Relaxed structures from a DFT study of cyclo[CH(SiI)CHCHCHCH] adsorbed on Co/Si-terminated CoSi(100)

They can include metastable forms and reference structures, such as a clean host or a free molecule. Learned potentials proposed many of the starting structures, and made any amorphous part.

A slab (C5Co48H5ISi49), relaxed in rev-vdW-DF2 with the first 48 atoms held:
108
Lattice="12.4992 0 0 -3.1248 9.3744 0 0 0 25" pbc="T T F"
Co 0 2.219 6
Co 6.25 2.219 6
Co 3.125 5.344 6
Co 9.374 5.344 6
Co 0 8.469 6
Co 6.25 8.469 6
Si 0.983 0 6.055
Si 7.232 0 6.055
Si 4.107 3.125 6.055
Si 10.357 3.125 6.055
Si 0.983 6.25 6.055
Si 7.232 6.25 6.055
Si 4.687 0.58 6.874
Si 10.937 0.58 6.874
Co 2.468 1.562 6.929
Co 8.718 1.562 6.929
Si 1.562 3.704 6.874
Si 7.812 3.704 6.874
Co -0.657 4.687 6.929
Co 5.593 4.687 6.929
Si -1.562 6.829 6.874
Si 4.687 6.829 6.874
Co 2.468 7.812 6.929
Co 8.718 7.812 6.929
Co 4.687 2.468 8.21
Co 10.937 2.468 8.21
Co 1.562 5.593 8.21
Co 7.812 5.593 8.21
Co -1.562 8.718 8.21
Co 4.687 8.718 8.21
Si 0.58 1.562 8.264
Si 6.829 1.562 8.264
Si 3.704 4.687 8.264
Si 9.954 4.687 8.264
Si 0.58 7.812 8.264
Si 6.829 7.812 8.264
Co 5.344 0 9.139
Co 11.594 0 9.139
Si 3.125 0.983 9.084
Si 9.374 0.983 9.084
Co 2.219 3.125 9.139
Co 8.469 3.125 9.139
Si 0 4.107 9.084
Si 6.25 4.107 9.084
Co -0.906 6.25 9.139
Co 5.344 6.25 9.139
Si 3.125 7.232 9.084
Si 9.374 7.232 9.084
Co 0.009 2.214 10.415
Co 6.258 2.232 10.435
Co 9.391 5.329 10.411
Co 3.144 5.357 10.432
Co 0.009 8.47 10.427
Co 6.258 8.451 10.424
Si 7.235 0.003 10.477
Si 4.114 3.147 10.506
Si 10.362 3.12 10.495
Si 7.228 6.234 10.501
Si 0.985 6.255 10.488
Si -2.146 9.37 10.486
Si 4.694 0.598 11.31
Si 10.948 0.555 11.293
Co 8.747 1.515 11.295
Co 2.476 1.559 11.3
Si 1.571 3.7 11.299
Si 7.828 3.683 11.296
Co -0.626 4.652 11.317
Si -1.561 6.797 11.298
Si 4.709 6.825 11.338
Co 2.458 7.839 11.313
Co 8.726 7.768 11.304
Co 5.593 4.686 11.414
Co 11.008 2.47 12.605
Co 1.601 5.624 12.613
Co 7.855 5.569 12.596
Co -1.547 8.704 12.596
Co 4.715 8.741 12.598
Co 4.762 2.497 12.679
Si 6.873 1.53 12.828
Si 3.71 4.735 12.802
Si 9.991 4.667 12.85
Si 0.595 7.779 12.833
Si 6.825 7.766 12.845
Si 0.605 1.532 12.859
Si 3.116 0.87 13.383
Co 8.541 3.025 13.353
Co -0.907 6.175 13.415
Si 3.139 7.266 13.421
Co 8.454 9.292 13.389
Si 9.489 0.904 13.455
Co 2.256 3.038 13.451
Si 0.123 4.055 13.487
Si 9.456 7.161 13.456
Co 2.151 9.347 13.525
Si 6.443 3.964 13.606
Co 5.271 6.213 13.675
Si 3.975 2.818 14.835
C 6.285 4.33 15.527
C 6.541 5.815 15.475
H 7.541 6.243 15.52
C 4.284 5.587 15.551
H 3.233 5.836 15.719
C 5.347 6.541 15.671
C 4.797 4.21 15.888
H 5.258 7.598 15.92
I 5.152 0.682 16.061
H 6.975 3.738 16.145
H 4.634 3.988 16.962

A slab (C5Co48H5ISi49), relaxed in rev-vdW-DF2 with the first 48 atoms held:
108
Lattice="12.4992 0 0 -3.1248 9.3744 0 0 0 25" pbc="T T F"
Co 0 2.219 6
Co 6.25 2.219 6
Co 3.125 5.344 6
Co 9.374 5.344 6
Co 0 8.469 6
Co 6.25 8.469 6
Si 0.983 0 6.055
Si 7.232 0 6.055
Si 4.107 3.125 6.055
Si 10.357 3.125 6.055
Si 0.983 6.25 6.055
Si 7.232 6.25 6.055
Si 4.687 0.58 6.874
Si 10.937 0.58 6.874
Co 2.468 1.562 6.929
Co 8.718 1.562 6.929
Si 1.562 3.704 6.874
Si 7.812 3.704 6.874
Co -0.657 4.687 6.929
Co 5.593 4.687 6.929
Si -1.562 6.829 6.874
Si 4.687 6.829 6.874
Co 2.468 7.812 6.929
Co 8.718 7.812 6.929
Co 4.687 2.468 8.21
Co 10.937 2.468 8.21
Co 1.562 5.593 8.21
Co 7.812 5.593 8.21
Co -1.562 8.718 8.21
Co 4.687 8.718 8.21
Si 0.58 1.562 8.264
Si 6.829 1.562 8.264
Si 3.704 4.687 8.264
Si 9.954 4.687 8.264
Si 0.58 7.812 8.264
Si 6.829 7.812 8.264
Co 5.344 0 9.139
Co 11.594 0 9.139
Si 3.125 0.983 9.084
Si 9.374 0.983 9.084
Co 2.219 3.125 9.139
Co 8.469 3.125 9.139
Si 0 4.107 9.084
Si 6.25 4.107 9.084
Co -0.906 6.25 9.139
Co 5.344 6.25 9.139
Si 3.125 7.232 9.084
Si 9.374 7.232 9.084
Co 0.023 2.22 10.416
Co 6.268 2.238 10.418
Co 3.156 5.347 10.435
Co 9.38 5.33 10.421
Co 0.005 8.462 10.42
Co 6.253 8.462 10.433
Si 7.233 0.01 10.483
Si 4.122 3.145 10.507
Si 10.371 3.109 10.473
Si 7.218 6.239 10.514
Si 0.993 6.255 10.476
Si -2.145 9.372 10.489
Si 4.686 0.571 11.294
Si 10.934 0.554 11.305
Co 2.487 1.532 11.302
Co 8.727 1.55 11.324
Si 1.592 3.69 11.292
Si 7.828 3.695 11.302
Co -0.601 4.673 11.3
Si -1.549 6.817 11.312
Co 2.463 7.802 11.284
Co 8.704 7.772 11.299
Co 5.625 4.696 11.434
Si 4.705 6.822 11.355
Co 4.734 2.462 12.603
Co 11.001 2.459 12.58
Co 1.617 5.623 12.599
Co -1.535 8.723 12.6
Co 4.707 8.758 12.595
Si 10.041 4.625 12.671
Co 7.868 5.56 12.701
Si 3.738 4.7 12.837
Si 0.627 1.532 12.863
Si 6.888 1.54 12.895
Si 0.577 7.776 12.879
Si 6.816 7.806 12.886
Co 2.23 3.073 13.387
Co 8.566 3.085 13.431
Si 9.421 7.21 13.42
Si 3.14 7.257 13.412
Co 2.184 9.338 13.407
Co 8.45 9.319 13.407
Si 3.202 0.937 13.462
Si 9.473 0.953 13.513
Si 0.134 4.03 13.453
Co -0.922 6.11 13.473
Si 6.311 3.882 13.595
Co 5.26 6.292 13.703
Si 8.467 4.779 14.838
C 4.645 5.135 15.383
C 5.882 4.278 15.472
H 3.641 4.713 15.479
C 6.363 6.609 15.63
C 4.953 6.497 15.695
H 6.904 7.544 15.789
C 6.983 5.263 15.937
I -1.773 5.788 15.951
H 4.254 7.281 15.986
H 5.801 3.36 16.075
H 7.202 5.17 17.018

A slab (C5Co48H5ISi49), relaxed in rev-vdW-DF2 with the first 48 atoms held:
108
Lattice="12.4992 0 0 -3.1248 9.3744 0 0 0 25" pbc="T T F"
Co 0 2.219 6
Co 6.25 2.219 6
Co 3.125 5.344 6
Co 9.374 5.344 6
Co 0 8.469 6
Co 6.25 8.469 6
Si 0.983 0 6.055
Si 7.232 0 6.055
Si 4.107 3.125 6.055
Si 10.357 3.125 6.055
Si 0.983 6.25 6.055
Si 7.232 6.25 6.055
Si 4.687 0.58 6.874
Si 10.937 0.58 6.874
Co 2.468 1.562 6.929
Co 8.718 1.562 6.929
Si 1.562 3.704 6.874
Si 7.812 3.704 6.874
Co -0.657 4.687 6.929
Co 5.593 4.687 6.929
Si -1.562 6.829 6.874
Si 4.687 6.829 6.874
Co 2.468 7.812 6.929
Co 8.718 7.812 6.929
Co 4.687 2.468 8.21
Co 10.937 2.468 8.21
Co 1.562 5.593 8.21
Co 7.812 5.593 8.21
Co -1.562 8.718 8.21
Co 4.687 8.718 8.21
Si 0.58 1.562 8.264
Si 6.829 1.562 8.264
Si 3.704 4.687 8.264
Si 9.954 4.687 8.264
Si 0.58 7.812 8.264
Si 6.829 7.812 8.264
Co 5.344 0 9.139
Co 11.594 0 9.139
Si 3.125 0.983 9.084
Si 9.374 0.983 9.084
Co 2.219 3.125 9.139
Co 8.469 3.125 9.139
Si 0 4.107 9.084
Si 6.25 4.107 9.084
Co -0.906 6.25 9.139
Co 5.344 6.25 9.139
Si 3.125 7.232 9.084
Si 9.374 7.232 9.084
Co 0.019 2.214 10.433
Co 6.254 2.21 10.43
Co 3.13 5.344 10.437
Co 9.385 5.338 10.423
Co 0.013 8.476 10.422
Co 6.265 8.467 10.421
Si 0.99 -0.001 10.496
Si 4.105 3.135 10.489
Si 10.363 3.129 10.482
Si 7.232 6.248 10.488
Si 0.985 6.254 10.499
Si 4.117 9.361 10.477
Si 4.7 0.589 11.29
Si 10.96 0.56 11.296
Co 8.769 1.545 11.304
Co 2.496 1.566 11.346
Si 1.584 3.686 11.332
Si 7.829 3.694 11.318
Co -0.649 4.66 11.297
Co 5.594 4.667 11.297
Si -1.558 6.81 11.304
Si 4.677 6.814 11.313
Co 2.463 7.817 11.343
Co 8.739 7.777 11.312
Co 10.988 2.49 12.61
Co 1.593 5.586 12.622
Co 7.846 5.605 12.603
Co -1.519 8.719 12.616
Co 4.725 8.721 12.597
Si 6.905 1.502 12.687
Co 4.759 2.506 12.686
Si 0.591 1.537 12.816
Si 6.859 7.783 12.846
Si 9.955 4.647 12.887
Si 3.707 4.67 12.874
Si 0.634 7.768 12.896
Si 3.175 0.863 13.431
Si 0.053 4.073 13.426
Si 6.306 4.115 13.437
Co -0.917 6.186 13.408
Co 5.31 6.212 13.423
Co 8.471 9.309 13.401
Co 5.347 0.009 13.472
Si 9.497 0.901 13.457
Co 8.452 2.985 13.473
Si 3.197 7.224 13.527
Si 9.467 7.171 13.475
Co 2.204 2.978 13.63
Si 5.252 1.748 14.84
C 2.581 2.05 15.594
C 1.853 3.295 15.629
H 2.076 1.105 15.813
I 7.625 2.614 15.94
H 0.787 3.329 15.868
C 2.772 4.326 16.111
C 3.966 2.31 16.168
H 2.512 5.382 16.183
C 3.973 3.781 16.427
H 4.85 4.327 16.774
H 4.161 1.7 17.07

A slab (C5Co48H5ISi49), relaxed in rev-vdW-DF2 with the first 48 atoms held:
108
Lattice="12.4992 0 0 -3.1248 9.3744 0 0 0 25" pbc="T T F"
Co 0 2.219 6
Co 6.25 2.219 6
Co 3.125 5.344 6
Co 9.374 5.344 6
Co 0 8.469 6
Co 6.25 8.469 6
Si 0.983 0 6.055
Si 7.232 0 6.055
Si 4.107 3.125 6.055
Si 10.357 3.125 6.055
Si 0.983 6.25 6.055
Si 7.232 6.25 6.055
Si 4.687 0.58 6.874
Si 10.937 0.58 6.874
Co 2.468 1.562 6.929
Co 8.718 1.562 6.929
Si 1.562 3.704 6.874
Si 7.812 3.704 6.874
Co -0.657 4.687 6.929
Co 5.593 4.687 6.929
Si -1.562 6.829 6.874
Si 4.687 6.829 6.874
Co 2.468 7.812 6.929
Co 8.718 7.812 6.929
Co 4.687 2.468 8.21
Co 10.937 2.468 8.21
Co 1.562 5.593 8.21
Co 7.812 5.593 8.21
Co -1.562 8.718 8.21
Co 4.687 8.718 8.21
Si 0.58 1.562 8.264
Si 6.829 1.562 8.264
Si 3.704 4.687 8.264
Si 9.954 4.687 8.264
Si 0.58 7.812 8.264
Si 6.829 7.812 8.264
Co 5.344 0 9.139
Co 11.594 0 9.139
Si 3.125 0.983 9.084
Si 9.374 0.983 9.084
Co 2.219 3.125 9.139
Co 8.469 3.125 9.139
Si 0 4.107 9.084
Si 6.25 4.107 9.084
Co -0.906 6.25 9.139
Co 5.344 6.25 9.139
Si 3.125 7.232 9.084
Si 9.374 7.232 9.084
Co 0.01 2.228 10.426
Co 6.266 2.207 10.423
Co 3.14 5.335 10.421
Co 9.383 5.342 10.428
Co 0.01 8.473 10.435
Co 6.257 8.466 10.42
Si 0.983 0.007 10.492
Si 4.109 3.125 10.487
Si 10.357 3.127 10.489
Si 0.99 6.248 10.484
Si 7.227 6.247 10.491
Si 4.115 9.368 10.5
Si 4.712 0.558 11.293
Si 10.948 0.568 11.312
Co 8.748 1.526 11.328
Co 2.464 1.558 11.345
Si 1.593 3.699 11.322
Si 7.815 3.676 11.304
Co -0.659 4.702 11.32
Co 5.604 4.653 11.309
Si -1.555 6.832 11.312
Si 4.696 6.808 11.304
Co 2.499 7.77 11.303
Co 8.724 7.805 11.307
Co 4.727 2.468 12.59
Co 10.966 2.496 12.616
Co 1.606 5.59 12.604
Co 7.834 5.585 12.603
Co 4.751 8.726 12.621
Co -1.476 8.736 12.659
Si 6.856 1.534 12.85
Si 0.57 1.606 12.771
Si 9.968 4.649 12.829
Si 0.637 7.75 12.828
Si 3.72 4.621 12.892
Si 6.864 7.799 12.874
Si 3.265 0.888 13.45
Co 8.457 3.051 13.421
Si 0.051 4.101 13.425
Co 5.33 6.182 13.399
Si 9.378 7.127 13.398
Co 2.232 9.292 13.391
Si 9.504 0.929 13.503
Si 6.325 4.05 13.469
Co -0.96 6.2 13.519
Si 3.229 7.166 13.471
Co 8.55 9.295 13.478
Co 2.196 2.98 13.593
Si -2.159 9.156 14.838
C 1.435 2.523 15.572
H 0.455 2.979 15.727
C 2.66 3.24 15.656
H 2.736 4.323 15.772
I -1.111 6.912 16.034
C 1.655 1.119 16.099
C 3.674 2.311 16.145
H 4.731 2.558 16.245
C 3.123 1.091 16.394
H 3.655 0.203 16.731
H 1.041 0.936 17.002

A slab (C5Co48H5ISi49), relaxed in rev-vdW-DF2 with the first 48 atoms held:
108
Lattice="12.4992 0 0 -3.1248 9.3744 0 0 0 25" pbc="T T F"
Co 0 2.219 6
Co 6.25 2.219 6
Co 3.125 5.344 6
Co 9.374 5.344 6
Co 0 8.469 6
Co 6.25 8.469 6
Si 0.983 0 6.055
Si 7.232 0 6.055
Si 4.107 3.125 6.055
Si 10.357 3.125 6.055
Si 0.983 6.25 6.055
Si 7.232 6.25 6.055
Si 4.687 0.58 6.874
Si 10.937 0.58 6.874
Co 2.468 1.562 6.929
Co 8.718 1.562 6.929
Si 1.562 3.704 6.874
Si 7.812 3.704 6.874
Co -0.657 4.687 6.929
Co 5.593 4.687 6.929
Si -1.562 6.829 6.874
Si 4.687 6.829 6.874
Co 2.468 7.812 6.929
Co 8.718 7.812 6.929
Co 4.687 2.468 8.21
Co 10.937 2.468 8.21
Co 1.562 5.593 8.21
Co 7.812 5.593 8.21
Co -1.562 8.718 8.21
Co 4.687 8.718 8.21
Si 0.58 1.562 8.264
Si 6.829 1.562 8.264
Si 3.704 4.687 8.264
Si 9.954 4.687 8.264
Si 0.58 7.812 8.264
Si 6.829 7.812 8.264
Co 5.344 0 9.139
Co 11.594 0 9.139
Si 3.125 0.983 9.084
Si 9.374 0.983 9.084
Co 2.219 3.125 9.139
Co 8.469 3.125 9.139
Si 0 4.107 9.084
Si 6.25 4.107 9.084
Co -0.906 6.25 9.139
Co 5.344 6.25 9.139
Si 3.125 7.232 9.084
Si 9.374 7.232 9.084
Co 0.015 2.208 10.421
Co 6.261 2.219 10.43
Co 3.129 5.339 10.42
Co 9.382 5.348 10.437
Co 0.017 8.46 10.421
Co 6.259 8.476 10.43
Si 0.985 0 10.484
Si 7.232 0.005 10.49
Si 4.104 3.121 10.489
Si 10.362 3.122 10.488
Si 0.987 6.244 10.499
Si 7.235 6.256 10.492
Si 4.693 0.554 11.305
Si 10.962 0.574 11.313
Co 2.484 1.529 11.309
Co 8.718 1.573 11.33
Si 1.568 3.686 11.304
Si 7.824 3.707 11.316
Co -0.629 4.647 11.302
Co 5.601 4.679 11.309
Si -1.54 6.81 11.29
Si 4.693 6.819 11.306
Co 2.494 7.777 11.325
Co 8.718 7.81 11.35
Co 4.709 2.464 12.606
Co 10.98 2.453 12.607
Co 1.616 5.604 12.622
Co -1.515 8.726 12.586
Co 4.712 8.743 12.615
Co 7.891 5.621 12.671
Si 6.847 1.524 12.838
Si 10.013 4.622 12.833
Si 6.814 7.854 12.759
Si 0.6 1.511 12.85
Si 3.724 4.668 12.855
Si 0.607 7.787 12.853
Co 2.2 3.058 13.405
Si 6.256 3.999 13.4
Co -0.91 6.183 13.391
Co 2.211 9.303 13.422
Si 3.204 0.924 13.474
Si 9.425 0.963 13.459
Co 8.424 3.072 13.522
Si 0.092 4.053 13.474
Co 5.4 6.164 13.466
Si 3.241 7.178 13.5
Si 9.501 7.159 13.454
Co 8.445 9.27 13.582
Si 7.154 6.013 14.838
C 8.848 8.32 15.489
C 11.483 0.298 15.601
H -2.599 8.119 15.713
H -0.359 1.158 15.754
I 8.315 3.822 16.024
C 7.801 7.388 16.086
C 10.159 0.223 16.231
H 9.546 1.096 16.461
C 6.7 8.311 16.494
H 8.219 6.814 16.933
H 5.746 7.968 16.896
